Relaxed structures from a DFT study of the aqueous cleavage of the Si-N bond of Si(NH2)3-NH2 (a cluster model of silicon nitride) by water; 3 further explicit waters

They can include metastable forms and fragments. Learned potentials proposed many of the starting structures.

The reactants' complex (16 H, 4 N, 4 O and 1 Si atoms, singlet), relaxed in B3LYP-D4 in a continuum of water:
25
pbc="F F F"
N 1.242 0.88 -0.331
Si 0.933 -0.012 1.13
N 2.219 -0.665 2.055
N 0.037 -1.392 0.608
N 0.042 1.129 2.093
O 0.921 -2.305 -1.982
O -1.294 1.222 -1.545
O -2.566 1.103 0.975
O -1.291 -0.984 -3.149
H 1.755 0.377 -1.056
H 1.665 1.803 -0.223
H 2.795 -0.049 2.625
H 2.778 -1.433 1.685
H -0.865 -1.217 0.164
H -0.066 -2.156 1.275
H 0.283 2.115 1.98
H -0.033 0.929 3.091
H 0.726 -2.065 -1.045
H 0.191 -1.87 -2.475
H -0.381 1.156 -1.156
H -1.876 1.192 -0.753
H -3.011 1.926 1.228
H -1.683 1.135 1.436
H -1.182 -0.651 -4.052
H -1.339 -0.171 -2.581

The products' complex (16 H, 4 N, 4 O and 1 Si atoms, singlet), relaxed in B3LYP-D4 in a continuum of water:
25
pbc="F F F"
N 2.125 1.397 -0.169
Si 0.207 0.819 -0.07
N -1.755 0.356 0.185
N -0.251 2.493 -0.073
N -1.126 -1.586 2.731
O 0.307 -0.094 -1.391
O 2.47 -0.587 -2.734
O 0.592 0.128 1.403
O -0.787 -2.452 -1.258
H 2.736 0.577 -0.144
H 2.344 1.896 -1.035
H -1.883 -0.659 0.184
H -2.314 0.711 -0.596
H 2.252 -1.35 -3.289
H -1.996 -1.165 3.066
H -1.394 -2.389 2.157
H -0.653 -1.965 3.555
H -0.369 -1.529 -1.333
H -2.177 0.716 1.045
H 1.62 -0.395 -2.206
H 2.411 2 0.608
H -1.213 2.793 -0.202
H -0.068 -0.469 1.858
H 0.392 3.229 -0.349
H -1.471 -2.474 -1.943

An intermediate (16 H, 4 N, 4 O and 1 Si atoms, singlet), relaxed in B3LYP-D4 in a continuum of water:
25
pbc="F F F"
N 0.575 0.793 0.883
Si 0.046 -0.682 0.078
N 0.078 0.489 -1.674
N -1.656 -0.907 -0.298
N 1.269 -1.671 -0.715
O 3.727 -0.364 -0.361
O 0.021 -1.54 1.585
O -3.308 1.304 0.355
O -1.287 2.663 1.744
H 1.167 1.43 0.353
H 1.032 0.615 1.777
H 1.01 0.858 -1.883
H -0.547 1.296 -1.593
H -1.93 -0.977 -1.277
H -2.118 -1.656 0.218
H -0.22 -0.026 -2.508
H 1.23 -1.777 -1.728
H 4.373 -0.881 -0.864
H 2.861 -0.846 -0.49
H 1.415 -2.591 -0.301
H -0.32 -2.443 1.531
H -2.733 0.524 0.132
H -2.704 1.871 0.884
H -0.633 1.96 1.449
H -1.35 2.557 2.705

An intermediate (16 H, 4 N, 4 O and 1 Si atoms, singlet), relaxed in B3LYP-D4 in a continuum of water:
25
pbc="F F F"
N 1.008 2.008 0.719
Si 0.997 0.494 -0.12
N 1.414 0.345 -1.792
N -0.882 0.766 -0.611
N 2.92 0.247 0.348
O -1.721 -1.87 0.92
O -2.572 0.387 1.848
O 0.689 -0.9 0.726
O -1.987 -1.834 -1.655
H 0.153 2.506 0.949
H 1.766 2.292 1.332
H 0.763 0.575 -2.538
H 3.281 -0.633 -0.031
H -1.249 -0.026 -1.164
H -1.023 1.615 -1.165
H 3.533 0.993 0.005
H 3.051 0.196 1.362
H -1.772 -2.687 1.436
H 2.372 0.373 -2.128
H -3.521 0.461 1.673
H -2.314 -0.554 1.553
H -1.496 0.836 0.217
H -0.249 -1.281 0.802
H -1.263 -2.35 -2.04
H -1.897 -1.959 -0.647

An intermediate (16 H, 4 N, 4 O and 1 Si atoms, singlet), relaxed in B3LYP-D4 in a continuum of water:
25
pbc="F F F"
N 0.395 0.885 -1.129
Si -0.685 -0.407 -0.607
N -1.784 -1.195 -1.691
N -0.872 -0.637 1.132
N -2.139 1.07 -0.377
O 0.607 -1.586 -0.78
O 0.348 1.399 2.659
O 2.837 -1.294 0.744
O 2.406 1.493 0.734
H -0.019 1.75 -1.472
H 1.086 0.578 -1.813
H -2.642 -0.778 -2.039
H -1.449 -1.923 -2.315
H -3.026 0.701 -0.022
H -0.447 -1.488 1.499
H -2.357 1.551 -1.255
H -1.839 1.79 0.286
H 0.325 -2.497 -0.618
H 2.039 -1.419 0.163
H -1.813 -0.565 1.517
H -0.106 0.681 2.138
H 2.737 0.574 0.831
H 3.585 -1.608 0.214
H 1.66 1.367 0.081
H 1.152 1.559 2.12
